Relaxed structures from a DFT study of these cases:
- the reaction MoO2Cl2 → MoO2Cl* + Cl* at a full inhibitor layer of 2,2,6,6-tetramethyl-3,5-heptanedione (enol) (bound by Hthd → C11H19O2* + ½ H2; 1.3 per nm²) on bare Mo(110)
- MoO2Cl2 adsorbed on a full inhibitor layer of 2,2,6,6-tetramethyl-3,5-heptanedione (enol) (bound by Hthd → C11H19O2* + ½ H2; 1.3 per nm²), less one molecule per cell, on bare Mo(110)
- the reaction MoO2Cl2 → MoO2Cl* + Cl* at a full inhibitor layer of 2,2,6,6-tetramethyl-3,5-heptanedione (enol) (bound by Hthd → C11H19O2* + ½ H2; 1.3 per nm²), less one molecule per cell, on bare Mo(110)

They can include metastable forms and reference structures, such as a clean host or a free molecule. Learned potentials proposed many of the starting structures, and made any amorphous part.

A slab (C22Cl2H38Mo89O6), relaxed in r2SCAN+rVV10 with the first 44 atoms held:
157
Lattice="12.9631 0 0 -6.1003 11.8623 0 0 0 25" pbc="T T F"
Mo 6.482 0 6
Mo 9.15 0.539 6
Mo 11.819 1.078 6
Mo 1.525 1.618 6
Mo 4.194 2.157 6
Mo 6.863 2.696 6
Mo 9.532 3.235 6
Mo -0.762 3.774 6
Mo 1.906 4.314 6
Mo 4.575 4.853 6
Mo 7.244 5.392 6
Mo -3.05 5.931 6
Mo -0.381 6.47 6
Mo 2.288 7.01 6
Mo 4.957 7.549 6
Mo 7.625 8.088 6
Mo -2.669 8.627 6
Mo 0 9.166 6
Mo 2.669 9.706 6
Mo 5.338 10.245 6
Mo -4.957 10.784 6
Mo -2.288 11.323 6
Mo 0 0 8.223
Mo 2.669 0.539 8.223
Mo 5.338 1.078 8.223
Mo 8.007 1.618 8.223
Mo 10.676 2.157 8.223
Mo 0.381 2.696 8.223
Mo 3.05 3.235 8.223
Mo 5.719 3.774 8.223
Mo 8.388 4.314 8.223
Mo -1.906 4.853 8.223
Mo 0.763 5.392 8.223
Mo 3.431 5.931 8.223
Mo 6.1 6.47 8.223
Mo 8.769 7.01 8.223
Mo -1.525 7.549 8.223
Mo 1.144 8.088 8.223
Mo 3.813 8.627 8.223
Mo 6.482 9.166 8.223
Mo -3.813 9.706 8.223
Mo -1.144 10.245 8.223
Mo 1.525 10.784 8.223
Mo 4.194 11.323 8.223
Mo 11.817 1.085 10.44
Mo 1.511 1.595 10.441
Mo 4.192 2.177 10.422
Mo 4.608 4.841 10.409
Mo 9.907 5.92 10.415
Mo -2.666 8.613 10.439
Mo -0.002 9.219 10.447
Mo 2.677 9.697 10.44
Mo 5.33 10.242 10.439
Mo 6.492 0.028 10.546
Mo 9.148 0.508 10.454
Mo 6.863 2.688 10.508
Mo 9.522 3.238 10.479
Mo -0.749 3.773 10.466
Mo 1.909 4.308 10.473
Mo 7.263 5.393 10.473
Mo -0.398 6.467 10.457
Mo 2.28 7.009 10.451
Mo 4.977 7.539 10.452
Mo 7.643 8.086 10.494
Mo -4.967 10.752 10.503
Mo -2.294 11.332 10.458
Mo -1.554 7.531 12.544
Mo 4.232 11.365 12.535
Mo 2.689 0.618 12.564
Mo 10.607 2.124 12.574
Mo 2.987 3.211 12.574
Mo 5.803 3.768 12.596
Mo 8.499 4.406 12.633
Mo 3.523 5.896 12.574
Mo 6.109 6.393 12.631
Mo 1.042 8.055 12.565
Mo -1.204 10.248 12.605
Mo 12.911 0.038 12.728
Mo 5.236 1.076 12.671
Mo 0.362 2.732 12.662
Mo -1.906 4.886 12.66
Mo 8.74 7.066 12.652
Mo 3.775 8.646 12.664
Mo 6.316 9.169 12.72
Mo -3.727 9.77 12.711
Mo 8.125 1.542 12.782
Mo 0.798 5.475 12.779
Mo 1.586 10.706 12.919
O -0.421 4.184 13.842
O 2.24 8.926 14.047
O 6.253 2.281 14.077
O 8.173 8.596 14.108
O -4.122 11.294 14.148
O -0.794 11.52 14.232
Mo 2.28 6.906 14.48
Cl 3.379 4.477 14.735
H 7.719 4.495 14.659
H 7.029 6.333 14.701
C 6.692 10.419 14.74
C -5.375 11.583 14.745
C 7.547 0.402 14.823
C 7.394 1.853 14.79
H 5.25 6.761 14.812
C 6.984 8.988 14.762
C 0.439 11.199 14.814
H 9.403 3.852 14.973
H 1.344 2.463 15.101
H -0.131 8.444 15.27
H 5.774 10.617 15.281
H 8.413 0.125 15.413
C 8.417 4.053 15.406
C 6.209 6.699 15.352
H 2.745 1.464 15.525
H -1.599 9.42 15.468
H 11.976 1.698 15.6
C 1.742 1.761 15.843
C 7.793 2.771 15.948
C 6.581 8.067 15.91
C -0.631 9.169 15.916
C 0.814 0.567 16.023
H 4.547 8.829 15.98
H 5.815 3.68 16.13
H 6.089 5.945 16.132
C 0.213 10.426 16.135
H 8.531 4.821 16.175
H 2.207 9.529 16.203
H 9.679 1.75 16.283
H 8.624 7.431 16.332
C 12.394 1.092 16.411
H 11.691 0.288 16.64
H -1.492 11.727 16.579
C 6.534 3.144 16.75
C 5.373 8.616 16.667
H 1.831 2.314 16.781
Cl 1.818 6.588 16.768
C 1.521 10.073 16.847
C 8.819 2.101 16.858
C 7.78 7.885 16.857
H -0.819 8.678 16.873
H -3.81 11.055 16.852
H 6.033 2.261 17.144
C -0.589 11.355 17.067
H 5.612 9.527 17.22
H 2.023 10.968 17.222
C -4.734 11.551 17.157
H -0.486 1.721 17.3
H 8.116 8.835 17.27
H 6.12 0.343 17.376
H 8.39 1.259 17.403
H 5.016 7.87 17.38
H -5.461 10.79 17.442
H 9.182 2.825 17.59
H 6.813 3.783 17.592
H 7.496 7.232 17.685
H 1.303 9.437 17.706
H 1.58 0.297 18.039
H -0.879 10.809 17.967

A slab (C22Cl2H38Mo89O6), relaxed in r2SCAN+rVV10 with the first 44 atoms held:
157
Lattice="12.9631 0 0 -6.1003 11.8623 0 0 0 25" pbc="T T F"
Mo 6.482 0 6
Mo 9.15 0.539 6
Mo 11.819 1.078 6
Mo 1.525 1.618 6
Mo 4.194 2.157 6
Mo 6.863 2.696 6
Mo 9.532 3.235 6
Mo -0.762 3.774 6
Mo 1.906 4.314 6
Mo 4.575 4.853 6
Mo 7.244 5.392 6
Mo -3.05 5.931 6
Mo -0.381 6.47 6
Mo 2.288 7.01 6
Mo 4.957 7.549 6
Mo 7.625 8.088 6
Mo -2.669 8.627 6
Mo 0 9.166 6
Mo 2.669 9.706 6
Mo 5.338 10.245 6
Mo -4.957 10.784 6
Mo -2.288 11.323 6
Mo 0 0 8.223
Mo 2.669 0.539 8.223
Mo 5.338 1.078 8.223
Mo 8.007 1.618 8.223
Mo 10.676 2.157 8.223
Mo 0.381 2.696 8.223
Mo 3.05 3.235 8.223
Mo 5.719 3.774 8.223
Mo 8.388 4.314 8.223
Mo -1.906 4.853 8.223
Mo 0.763 5.392 8.223
Mo 3.431 5.931 8.223
Mo 6.1 6.47 8.223
Mo 8.769 7.01 8.223
Mo -1.525 7.549 8.223
Mo 1.144 8.088 8.223
Mo 3.813 8.627 8.223
Mo 6.482 9.166 8.223
Mo -3.813 9.706 8.223
Mo -1.144 10.245 8.223
Mo 1.525 10.784 8.223
Mo 4.194 11.323 8.223
Mo 9.164 0.523 10.43
Mo 11.813 1.09 10.43
Mo 4.203 2.163 10.436
Mo 9.898 5.91 10.445
Mo -0.417 6.491 10.409
Mo 2.265 7.014 10.436
Mo 0.022 9.18 10.434
Mo 2.69 9.694 10.421
Mo 5.341 10.26 10.433
Mo 6.485 0.006 10.505
Mo 1.501 1.608 10.491
Mo 6.86 2.697 10.502
Mo 9.526 3.234 10.473
Mo -0.771 3.79 10.459
Mo 1.916 4.314 10.472
Mo 4.579 4.859 10.459
Mo 7.25 5.382 10.473
Mo 4.956 7.555 10.459
Mo 7.643 8.078 10.491
Mo -2.664 8.625 10.458
Mo -4.963 10.761 10.516
Mo -2.296 11.31 10.467
Mo -1.508 7.573 12.493
Mo 4.215 11.334 12.528
Mo 2.707 0.486 12.629
Mo 10.708 2.155 12.572
Mo 3.034 3.218 12.602
Mo -1.895 4.806 12.648
Mo 0.7 5.505 12.6
Mo 6.098 6.456 12.609
Mo 1.183 8.085 12.566
Mo 3.796 8.615 12.562
Mo 1.529 10.772 12.649
Mo 5.239 1.066 12.654
Mo 8.108 1.546 12.696
Mo 0.372 2.657 12.657
Mo 5.72 3.817 12.692
Mo 8.451 4.379 12.654
Mo 3.45 5.909 12.679
Mo 8.737 7.019 12.653
Mo 6.372 9.203 12.715
Mo -3.731 9.699 12.696
Mo -1.105 10.262 12.686
Mo 6.824 11.844 12.744
O 4.029 4.387 14.037
O 6.202 2.217 14.12
O 1.635 2.833 14.207
O 8.236 8.503 14.151
O -3.819 11.103 14.259
O -0.932 11.534 14.337
C 7.512 0.256 14.649
Mo 1.995 4.708 14.552
H 5.194 6.803 14.65
C 7.375 1.723 14.718
H 7.484 4.352 14.726
H 6.962 6.271 14.705
C 6.87 10.408 14.729
C 0.342 11.083 14.672
H 9.247 3.873 14.834
C 7.041 8.948 14.754
C -5.072 11.476 14.775
Cl -0.544 5.137 14.896
H -0.706 8.491 14.91
H 1.813 8.709 15.228
H 2.286 11.8 15.205
C 6.107 6.685 15.27
H 5.982 10.692 15.285
H 2.849 1.599 15.35
C 8.285 3.945 15.374
H -0.024 2.11 15.649
H 4.499 8.863 15.729
H -1.813 9.63 15.72
H 9.856 1.713 15.831
C -0.841 9.137 15.794
C 7.865 2.569 15.892
C 6.496 8.037 15.863
C 0.308 10.14 15.902
H 5.851 5.944 16.029
C 1.189 0.356 16.132
C 1.613 9.376 16.077
C 2.56 1.044 16.236
H 8.416 4.676 16.175
H 2.474 10.04 16.183
H 3.333 0.297 16.415
H 12.032 0.772 16.353
C 0.022 1.31 16.384
H 5.87 3.277 16.411
Cl 2.573 6.005 16.412
H 8.49 7.379 16.452
C 5.244 8.635 16.5
C 9.076 1.93 16.569
H -0.842 8.478 16.666
C 6.71 2.768 16.889
C 7.58 7.762 16.921
H 1.562 8.751 16.97
H -0.814 11.629 17.033
H 8.819 1.007 17.092
H 2.549 1.74 17.08
H 5.453 9.544 17.066
H -4.15 10.416 17.075
H 4.796 7.906 17.177
C 0.064 10.994 17.158
H 6.35 1.816 17.275
H 9.494 2.624 17.302
C -4.902 11.183 17.269
H 0.114 1.753 17.379
H 7.09 10.707 17.398
H 0.927 11.627 17.37
H 7.834 8.653 17.487
H 7.213 7.009 17.623
H 7.049 3.374 17.732
H -0.098 10.347 18.023
H -4.643 11.677 18.208

A slab (C22Cl2H38Mo89O6), relaxed in r2SCAN+rVV10 with the first 44 atoms held:
157
Lattice="12.9631 0 0 -6.1003 11.8623 0 0 0 25" pbc="T T F"
Mo 6.482 0 6
Mo 9.15 0.539 6
Mo 11.819 1.078 6
Mo 1.525 1.618 6
Mo 4.194 2.157 6
Mo 6.863 2.696 6
Mo 9.532 3.235 6
Mo -0.762 3.774 6
Mo 1.906 4.314 6
Mo 4.575 4.853 6
Mo 7.244 5.392 6
Mo -3.05 5.931 6
Mo -0.381 6.47 6
Mo 2.288 7.01 6
Mo 4.957 7.549 6
Mo 7.625 8.088 6
Mo -2.669 8.627 6
Mo 0 9.166 6
Mo 2.669 9.706 6
Mo 5.338 10.245 6
Mo -4.957 10.784 6
Mo -2.288 11.323 6
Mo 0 0 8.223
Mo 2.669 0.539 8.223
Mo 5.338 1.078 8.223
Mo 8.007 1.618 8.223
Mo 10.676 2.157 8.223
Mo 0.381 2.696 8.223
Mo 3.05 3.235 8.223
Mo 5.719 3.774 8.223
Mo 8.388 4.314 8.223
Mo -1.906 4.853 8.223
Mo 0.763 5.392 8.223
Mo 3.431 5.931 8.223
Mo 6.1 6.47 8.223
Mo 8.769 7.01 8.223
Mo -1.525 7.549 8.223
Mo 1.144 8.088 8.223
Mo 3.813 8.627 8.223
Mo 6.482 9.166 8.223
Mo -3.813 9.706 8.223
Mo -1.144 10.245 8.223
Mo 1.525 10.784 8.223
Mo 4.194 11.323 8.223
Mo 9.152 0.514 10.435
Mo 11.803 1.083 10.437
Mo 1.494 1.591 10.447
Mo 4.196 2.172 10.427
Mo 1.921 4.282 10.42
Mo 4.585 4.865 10.434
Mo -2.678 8.627 10.424
Mo 0.017 9.179 10.446
Mo 5.334 10.254 10.435
Mo -2.285 11.331 10.439
Mo 6.488 0.006 10.513
Mo 6.845 2.688 10.493
Mo 9.525 3.228 10.467
Mo -0.761 3.769 10.473
Mo 7.239 5.387 10.476
Mo 9.903 5.924 10.456
Mo -0.39 6.473 10.466
Mo 2.292 7.011 10.475
Mo 4.973 7.543 10.484
Mo 7.641 8.089 10.503
Mo 2.669 9.675 10.454
Mo -4.974 10.764 10.504
Mo 3.025 3.267 12.515
Mo -1.483 7.65 12.53
Mo 2.681 0.579 12.558
Mo 10.61 2.102 12.56
Mo 5.743 3.744 12.644
Mo 8.418 4.318 12.609
Mo 0.795 5.39 12.584
Mo 3.377 5.869 12.615
Mo 6.113 6.371 12.625
Mo 3.894 8.66 12.611
Mo -1.177 10.262 12.624
Mo 4.173 11.286 12.554
Mo 12.894 0.042 12.718
Mo 5.204 1.056 12.679
Mo 8.084 1.547 12.749
Mo 0.322 2.739 12.656
Mo 8.76 6.956 12.691
Mo 6.385 9.197 12.733
Mo -3.721 9.78 12.678
Mo 1.52 10.749 12.711
Mo -1.981 4.852 12.768
Mo 1.125 7.987 12.758
O -0.3 4.222 13.987
O -2.449 6.576 14.008
O 6.254 2.223 14.084
O 8.254 8.609 14.092
O -3.964 11.27 14.202
O -0.859 11.492 14.291
Cl 2.948 7.458 14.529
Mo -0.502 6.208 14.565
C 7.538 0.289 14.729
H 7.727 4.409 14.721
H 7.075 6.347 14.722
C 6.811 10.455 14.746
C 0.404 11.094 14.749
C -5.23 11.599 14.723
C 7.389 1.752 14.777
C 7.078 9.015 14.765
H 5.323 6.788 14.914
H 1.611 2.484 15.023
H 9.4 3.751 15.008
H -0.177 8.37 15.178
H 5.903 10.669 15.297
H 2.322 11.852 15.28
C 6.297 6.734 15.412
H 2.945 1.427 15.532
H -0.804 1.811 15.52
C 8.417 3.937 15.455
H -1.636 9.344 15.505
C 1.946 1.783 15.798
H 2.266 9.486 15.769
C 6.718 8.104 15.937
C -0.655 9.067 15.902
C 0.96 0.629 15.98
C 7.797 2.635 15.959
H 4.716 8.932 16.132
C 0.266 10.283 16.063
H 9.69 1.61 16.23
H 5.844 3.579 16.185
H 6.215 5.991 16.208
C -0.408 1.207 16.343
H 8.535 4.676 16.252
H 8.765 7.418 16.258
H 11.826 0.427 16.577
Cl 0.64 5.837 16.57
C 1.634 9.837 16.584
H 2.018 2.355 16.727
H -1.344 11.592 16.748
C 8.835 1.932 16.831
C 6.544 2.988 16.779
C 7.967 7.912 16.817
C 5.572 8.687 16.764
H -0.778 8.563 16.861
H -3.702 11.115 16.864
H 6.017 2.097 17.117
H 2.155 10.653 17.09
C -0.396 11.192 17.114
C -4.629 11.623 17.143
H -0.314 1.849 17.221
H 8.35 8.866 17.179
H 8.418 1.063 17.343
H 1.522 9.018 17.297
H 5.878 9.584 17.305
H 6.363 0.16 17.362
H -5.368 10.871 17.42
H 5.242 7.949 17.498
H 9.204 2.626 17.589
H 6.831 3.572 17.657
H 7.715 7.293 17.682
H 1.67 0.38 18.021
H -0.584 10.629 18.031

A slab (C11Cl2H19Mo89O4), relaxed in r2SCAN+rVV10 with the first 44 atoms held:
125
Lattice="12.9631 0 0 -6.1003 11.8623 0 0 0 25" pbc="T T F"
Mo 6.482 0 6
Mo 9.15 0.539 6
Mo 11.819 1.078 6
Mo 1.525 1.618 6
Mo 4.194 2.157 6
Mo 6.863 2.696 6
Mo 9.532 3.235 6
Mo -0.762 3.774 6
Mo 1.906 4.314 6
Mo 4.575 4.853 6
Mo 7.244 5.392 6
Mo -3.05 5.931 6
Mo -0.381 6.47 6
Mo 2.288 7.01 6
Mo 4.957 7.549 6
Mo 7.625 8.088 6
Mo -2.669 8.627 6
Mo 0 9.166 6
Mo 2.669 9.706 6
Mo 5.338 10.245 6
Mo -4.957 10.784 6
Mo -2.288 11.323 6
Mo 0 0 8.223
Mo 2.669 0.539 8.223
Mo 5.338 1.078 8.223
Mo 8.007 1.618 8.223
Mo 10.676 2.157 8.223
Mo 0.381 2.696 8.223
Mo 3.05 3.235 8.223
Mo 5.719 3.774 8.223
Mo 8.388 4.314 8.223
Mo -1.906 4.853 8.223
Mo 0.763 5.392 8.223
Mo 3.431 5.931 8.223
Mo 6.1 6.47 8.223
Mo 8.769 7.01 8.223
Mo -1.525 7.549 8.223
Mo 1.144 8.088 8.223
Mo 3.813 8.627 8.223
Mo 6.482 9.166 8.223
Mo -3.813 9.706 8.223
Mo -1.144 10.245 8.223
Mo 1.525 10.784 8.223
Mo 4.194 11.323 8.223
Mo 9.141 0.537 10.442
Mo 9.911 5.9 10.446
Mo 4.947 7.525 10.44
Mo 7.658 8.057 10.435
Mo -2.669 8.597 10.409
Mo 5.3 10.305 10.405
Mo 6.484 0.038 10.489
Mo 11.812 1.098 10.462
Mo 1.523 1.586 10.494
Mo 4.197 2.177 10.455
Mo 6.849 2.717 10.504
Mo 9.526 3.234 10.47
Mo -0.745 3.774 10.451
Mo 1.913 4.315 10.46
Mo 4.585 4.871 10.457
Mo 7.246 5.394 10.492
Mo -0.379 6.475 10.453
Mo 2.281 7.003 10.451
Mo 0.017 9.189 10.456
Mo 2.673 9.702 10.459
Mo -4.971 10.784 10.476
Mo -2.29 11.326 10.474
Mo 6.362 9.147 12.448
Mo -1.51 7.538 12.52
Mo 10.734 2.18 12.57
Mo 0.394 2.719 12.604
Mo 3.046 3.224 12.579
Mo -1.876 4.868 12.579
Mo 0.779 5.378 12.595
Mo 3.447 5.91 12.596
Mo 1.145 8.074 12.622
Mo 3.727 8.584 12.576
Mo -1.161 10.192 12.56
Mo 4.217 11.283 12.579
Mo 2.688 0.578 12.658
Mo 5.264 1.043 12.733
Mo 8.146 1.644 12.688
Mo 5.763 3.772 12.666
Mo 8.472 4.422 12.674
Mo 6.026 6.443 12.741
Mo 8.749 7.065 12.683
Mo -3.689 9.709 12.691
Mo 1.546 10.823 12.729
Mo -0.008 0.042 12.775
O -4.483 11.183 13.997
O 6.36 2.214 14.125
O -0.333 11.334 14.123
O -3.994 8.325 14.278
Mo 7.326 9.444 14.476
C 7.574 1.836 14.75
H 9.111 4.259 14.741
C 7.86 0.405 14.776
H 7.29 4.544 14.84
C 0.896 11.093 14.773
H 1.173 8.254 14.95
H -0.569 8.73 15.046
Cl 5.613 11.307 14.989
Cl 6.247 7.315 15.21
H 8.8 0.218 15.279
C 8.188 4.188 15.367
C 0.39 8.734 15.573
H 10.126 2.211 15.65
C 8.031 2.76 15.877
H 2.966 9.766 15.926
C 0.821 10.144 15.973
H 8.352 4.905 16.174
C 9.377 2.311 16.445
H 0.287 8.097 16.456
H -1.212 10.721 16.502
H 5.99 3.054 16.589
C 2.191 10.045 16.648
H 9.308 1.361 16.977
C 6.962 2.751 16.982
C -0.221 10.697 16.959
H 2.479 10.983 17.124
H 9.739 3.061 17.15
H 0.036 11.71 17.269
H 6.867 1.754 17.414
H 2.158 9.277 17.422
H 7.242 3.442 17.78
H -0.266 10.068 17.85

A slab (C11Cl2H19Mo89O4), relaxed in r2SCAN+rVV10 with the first 44 atoms held:
125
Lattice="12.9631 0 0 -6.1003 11.8623 0 0 0 25" pbc="T T F"
Mo 6.482 0 6
Mo 9.15 0.539 6
Mo 11.819 1.078 6
Mo 1.525 1.618 6
Mo 4.194 2.157 6
Mo 6.863 2.696 6
Mo 9.532 3.235 6
Mo -0.762 3.774 6
Mo 1.906 4.314 6
Mo 4.575 4.853 6
Mo 7.244 5.392 6
Mo -3.05 5.931 6
Mo -0.381 6.47 6
Mo 2.288 7.01 6
Mo 4.957 7.549 6
Mo 7.625 8.088 6
Mo -2.669 8.627 6
Mo 0 9.166 6
Mo 2.669 9.706 6
Mo 5.338 10.245 6
Mo -4.957 10.784 6
Mo -2.288 11.323 6
Mo 0 0 8.223
Mo 2.669 0.539 8.223
Mo 5.338 1.078 8.223
Mo 8.007 1.618 8.223
Mo 10.676 2.157 8.223
Mo 0.381 2.696 8.223
Mo 3.05 3.235 8.223
Mo 5.719 3.774 8.223
Mo 8.388 4.314 8.223
Mo -1.906 4.853 8.223
Mo 0.763 5.392 8.223
Mo 3.431 5.931 8.223
Mo 6.1 6.47 8.223
Mo 8.769 7.01 8.223
Mo -1.525 7.549 8.223
Mo 1.144 8.088 8.223
Mo 3.813 8.627 8.223
Mo 6.482 9.166 8.223
Mo -3.813 9.706 8.223
Mo -1.144 10.245 8.223
Mo 1.525 10.784 8.223
Mo 4.194 11.323 8.223
Mo 9.163 0.515 10.447
Mo 9.522 3.228 10.445
Mo 4.569 4.862 10.44
Mo -3.03 5.923 10.431
Mo -2.657 8.59 10.427
Mo 2.668 9.683 10.45
Mo -5.003 10.819 10.423
Mo -2.269 11.337 10.444
Mo 6.477 0.024 10.493
Mo 11.817 1.111 10.461
Mo 1.531 1.617 10.468
Mo 4.2 2.179 10.453
Mo 6.848 2.701 10.483
Mo -0.753 3.777 10.459
Mo 1.91 4.322 10.464
Mo 7.236 5.398 10.475
Mo -0.362 6.484 10.461
Mo 2.287 7.006 10.462
Mo 4.975 7.556 10.493
Mo 7.628 8.099 10.465
Mo 0.003 9.168 10.487
Mo 5.333 10.257 10.47
Mo -1.873 4.84 12.541
Mo -3.787 9.83 12.536
Mo 4.216 11.303 12.526
Mo 2.69 0.606 12.598
Mo 10.725 2.16 12.588
Mo 0.403 2.712 12.612
Mo 3.044 3.242 12.579
Mo 8.473 4.336 12.629
Mo 0.745 5.407 12.586
Mo 3.451 5.909 12.589
Mo 6.052 6.416 12.644
Mo 8.767 6.923 12.648
Mo 1.108 8.075 12.646
Mo 3.765 8.612 12.579
Mo -1.183 10.216 12.6
Mo 0.044 0.02 12.662
Mo 5.274 1.034 12.736
Mo 8.149 1.647 12.678
Mo 5.763 3.754 12.653
Mo -1.593 7.599 12.727
Mo 6.448 9.17 12.722
Mo 1.556 10.806 12.714
O 7.179 7.548 13.988
O 6.328 2.223 14.13
O -0.318 11.352 14.159
O -2.922 7.285 14.294
Mo -4.242 8.768 14.576
C 7.554 1.874 14.739
H 9.16 4.229 14.709
C 7.875 0.45 14.76
H 7.361 4.627 14.813
C 0.94 11.12 14.761
H 0.988 8.251 14.924
Cl 6.682 10.458 14.902
H -0.672 8.914 15.234
H 8.821 0.285 15.261
C 8.238 4.224 15.342
H 3.026 9.543 15.537
C 0.34 8.818 15.628
H 10.062 2.158 15.803
C 7.982 2.813 15.869
C 0.978 10.165 15.957
H 8.458 4.934 16.142
H 5.937 3.302 16.445
Cl -3.114 9.757 16.35
C 2.427 9.902 16.381
C 9.264 2.316 16.538
H 0.285 8.192 16.522
H 2.909 10.788 16.798
H -0.786 11.117 16.822
C 6.84 2.886 16.897
H 9.104 1.386 17.087
C 0.218 10.82 17.123
H 9.614 3.065 17.25
H 2.437 9.132 17.155
H 6.598 1.897 17.287
H 0.763 11.699 17.472
H 7.133 3.524 17.733
H 0.13 10.123 17.959

A slab (C11Cl2H19Mo89O4), relaxed in r2SCAN+rVV10 with the first 44 atoms held:
125
Lattice="12.9631 0 0 -6.1003 11.8623 0 0 0 25" pbc="T T F"
Mo 6.482 0 6
Mo 9.15 0.539 6
Mo 11.819 1.078 6
Mo 1.525 1.618 6
Mo 4.194 2.157 6
Mo 6.863 2.696 6
Mo 9.532 3.235 6
Mo -0.762 3.774 6
Mo 1.906 4.314 6
Mo 4.575 4.853 6
Mo 7.244 5.392 6
Mo -3.05 5.931 6
Mo -0.381 6.47 6
Mo 2.288 7.01 6
Mo 4.957 7.549 6
Mo 7.625 8.088 6
Mo -2.669 8.627 6
Mo 0 9.166 6
Mo 2.669 9.706 6
Mo 5.338 10.245 6
Mo -4.957 10.784 6
Mo -2.288 11.323 6
Mo 0 0 8.223
Mo 2.669 0.539 8.223
Mo 5.338 1.078 8.223
Mo 8.007 1.618 8.223
Mo 10.676 2.157 8.223
Mo 0.381 2.696 8.223
Mo 3.05 3.235 8.223
Mo 5.719 3.774 8.223
Mo 8.388 4.314 8.223
Mo -1.906 4.853 8.223
Mo 0.763 5.392 8.223
Mo 3.431 5.931 8.223
Mo 6.1 6.47 8.223
Mo 8.769 7.01 8.223
Mo -1.525 7.549 8.223
Mo 1.144 8.088 8.223
Mo 3.813 8.627 8.223
Mo 6.482 9.166 8.223
Mo -3.813 9.706 8.223
Mo -1.144 10.245 8.223
Mo 1.525 10.784 8.223
Mo 4.194 11.323 8.223
Mo 9.165 0.514 10.45
Mo 9.526 3.23 10.447
Mo 4.567 4.856 10.434
Mo -3.032 5.93 10.441
Mo -2.666 8.597 10.443
Mo 2.669 9.683 10.447
Mo -4.991 10.819 10.446
Mo -2.261 11.349 10.435
Mo 6.485 0.026 10.48
Mo 11.821 1.104 10.459
Mo 1.527 1.63 10.464
Mo 4.196 2.174 10.459
Mo 6.852 2.699 10.484
Mo -0.754 3.779 10.458
Mo 1.908 4.32 10.462
Mo 7.238 5.398 10.479
Mo -0.368 6.481 10.451
Mo 2.283 7.004 10.459
Mo 4.968 7.546 10.488
Mo 7.633 8.101 10.478
Mo 0.004 9.162 10.482
Mo 5.328 10.249 10.462
Mo -1.869 4.847 12.546
Mo -3.777 9.871 12.54
Mo -1.137 10.213 12.546
Mo 4.208 11.297 12.522
Mo 0.002 0.036 12.632
Mo 10.718 2.168 12.584
Mo 0.403 2.708 12.607
Mo 3.045 3.232 12.583
Mo 8.483 4.351 12.623
Mo 0.741 5.404 12.586
Mo 3.446 5.902 12.591
Mo 6.034 6.392 12.644
Mo 1.11 8.056 12.628
Mo 3.749 8.599 12.579
Mo 2.736 0.622 12.668
Mo 5.304 1.045 12.724
Mo 8.16 1.641 12.69
Mo 5.77 3.75 12.655
Mo 8.76 6.96 12.683
Mo -1.604 7.597 12.726
Mo 6.42 9.13 12.712
Mo 1.568 10.806 12.724
O 7.11 7.45 14.032
O 6.351 2.217 14.137
O -0.283 11.354 14.118
O -2.974 7.456 14.321
Mo -4.432 8.847 14.509
C 7.577 1.867 14.749
H 9.182 4.217 14.704
C 7.895 0.44 14.772
H 7.384 4.617 14.804
C 0.949 11.115 14.767
Cl 6.524 10.434 14.896
Cl -3.231 11.041 14.95
H 0.904 8.253 14.966
H -0.736 8.949 15.229
H 8.837 0.269 15.276
C 8.262 4.219 15.337
C 0.264 8.839 15.654
H 2.965 9.531 15.658
H 10.081 2.152 15.811
C 8.004 2.812 15.874
C 0.912 10.181 15.979
H 8.479 4.935 16.133
H 5.959 3.304 16.445
C 9.285 2.317 16.547
C 2.337 9.909 16.472
H 0.179 8.23 16.558
H -0.903 11.118 16.746
C 6.863 2.899 16.902
H 2.808 10.8 16.89
H 9.122 1.391 17.101
C 0.099 10.859 17.094
H 6.626 1.918 17.313
H 9.636 3.07 17.254
H 2.308 9.154 17.259
H 0.6 11.768 17.427
H 7.156 3.554 17.725
H 0.006 10.192 17.954
